Relaxed structures: V7Ge

In V7Ge, every V atom was replaced by Ti, Mo or W. Each began in the structure of V7Ge, and the atoms and the lattice relaxed within its symmetry.

V7Ge (Pm-3), relaxed in rVV10 (VASP):
{"group": "Pm-3", "cell": {"a": 4.79}, "sites": [["Ge", "1b", 0.5, 0.5, 0.5], ["V", "1a", 0, 0, 0], ["V", "6f", 0, 0.5, 0.2445]]}

V7Ge (Pm-3), relaxed in OFR2 (VASP):
{"group": "Pm-3", "cell": {"a": 4.724}, "sites": [["Ge", "1b", 0.5, 0.5, 0.5], ["V", "1a", 0, 0, 0], ["V", "6f", 0, 0.5, 0.2444]]}

V7Ge (Pm-3), relaxed in r2SCAN+SOC (our DFT code):
{"group": "Pm-3", "cell": {"a": 4.739}, "sites": [["Ge", "1b", 0.5, 0.5, 0.5], ["V", "1a", 0, 0, 0], ["V", "6f", 0, 0.5, 0.2441]]}

Ti7Ge (Pm-3), unstable to distortion according to a learned potential, relaxed in rVV10 (VASP):
{"group": "Pm-3", "cell": {"a": 5.135}, "sites": [["Ge", "1b", 0.5, 0.5, 0.5], ["Ti", "1a", 0, 0, 0], ["Ti", "6f", 0, 0.5, 0.2482]]}

Ti7Ge (Pm-3), unstable to distortion according to a learned potential, relaxed in OFR2 (VASP):
{"group": "Pm-3", "cell": {"a": 5.086}, "sites": [["Ge", "1b", 0.5, 0.5, 0.5], ["Ti", "1a", 0, 0, 0], ["Ti", "6f", 0, 0.5, 0.2479]]}

Ti7Ge (Pm-3), unstable to distortion according to a learned potential, relaxed in r2SCAN+SOC (our DFT code):
{"group": "Pm-3", "cell": {"a": 5.11}, "sites": [["Ge", "1b", 0.5, 0.5, 0.5], ["Ti", "1a", 0, 0, 0], ["Ti", "6f", 0, 0.5, 0.248]]}

Mo7Ge (Pm-3), relaxed in PBEsol (our DFT code):
{"group": "Pm-3", "cell": {"a": 4.957}, "sites": [["Ge", "1b", 0.5, 0.5, 0.5], ["Mo", "1a", 0, 0, 0], ["Mo", "6f", 0, 0.5, 0.2527]]}

Mo7Ge (Pm-3), relaxed in rVV10 (VASP):
{"group": "Pm-3", "cell": {"a": 5.051}, "sites": [["Ge", "1b", 0.5, 0.5, 0.5], ["Mo", "1a", 0, 0, 0], ["Mo", "6f", 0, 0.5, 0.2523]]}

Mo7Ge (Pm-3), relaxed in OFR2 (VASP):
{"group": "Pm-3", "cell": {"a": 4.971}, "sites": [["Ge", "1b", 0.5, 0.5, 0.5], ["Mo", "1a", 0, 0, 0], ["Mo", "6f", 0, 0.5, 0.2527]]}

Mo7Ge (Pm-3), relaxed in r2SCAN+SOC (our DFT code):
{"group": "Pm-3", "cell": {"a": 4.988}, "sites": [["Ge", "1b", 0.5, 0.5, 0.5], ["Mo", "1a", 0, 0, 0], ["Mo", "6f", 0, 0.5, 0.2528]]}

W7Ge (Pm-3), relaxed in PBEsol (our DFT code):
{"group": "Pm-3", "cell": {"a": 5.0}, "sites": [["Ge", "1b", 0.5, 0.5, 0.5], ["W", "1a", 0, 0, 0], ["W", "6f", 0, 0.5, 0.2503]]}

W7Ge (Pm-3), relaxed in rVV10 (VASP):
{"group": "Pm-3", "cell": {"a": 5.079}, "sites": [["Ge", "1b", 0.5, 0.5, 0.5], ["W", "1a", 0, 0, 0], ["W", "6f", 0, 0.5, 0.2501]]}

W7Ge (Pm-3), relaxed in OFR2 (VASP):
{"group": "Pm-3", "cell": {"a": 5.006}, "sites": [["Ge", "1b", 0.5, 0.5, 0.5], ["W", "1a", 0, 0, 0], ["W", "6f", 0, 0.5, 0.2504]]}

W7Ge (Pm-3), relaxed in r2SCAN+SOC (our DFT code):
{"group": "Pm-3", "cell": {"a": 5.021}, "sites": [["Ge", "1b", 0.5, 0.5, 0.5], ["W", "1a", 0, 0, 0], ["W", "6f", 0, 0.5, 0.2504]]}

W7Ge (Pm-3), held on the lattice of V7Ge, relaxed in r2SCAN (our DFT code):
{"group": "Pm-3", "cell": {"a": 4.74}, "sites": [["Ge", "1b", 0.5, 0.5, 0.5], ["W", "1a", 0, 0, 0], ["W", "6f", 0, 0.5, 0.2518]]}

W7Ge (Pm-3), held on the lattice of V7Ge, relaxed in PBEsol (our DFT code):
{"group": "Pm-3", "cell": {"a": 4.706}, "sites": [["Ge", "1b", 0.5, 0.5, 0.5], ["W", "1a", 0, 0, 0], ["W", "6f", 0, 0.5, 0.252]]}

W7Ge (Pm-3), held on the lattice of V7Ge, relaxed in rVV10 (VASP):
{"group": "Pm-3", "cell": {"a": 4.79}, "sites": [["Ge", "1b", 0.5, 0.5, 0.5], ["W", "1a", 0, 0, 0], ["W", "6f", 0, 0.5, 0.2518]]}

W7Ge (Pm-3), held on the lattice of V7Ge, relaxed in OFR2 (VASP):
{"group": "Pm-3", "cell": {"a": 4.724}, "sites": [["Ge", "1b", 0.5, 0.5, 0.5], ["W", "1a", 0, 0, 0], ["W", "6f", 0, 0.5, 0.2519]]}

W7Ge (Pm-3), held on the lattice of V7Ge, relaxed in r2SCAN+SOC (our DFT code):
{"group": "Pm-3", "cell": {"a": 4.739}, "sites": [["Ge", "1b", 0.5, 0.5, 0.5], ["W", "1a", 0, 0, 0], ["W", "6f", 0, 0.5, 0.2518]]}
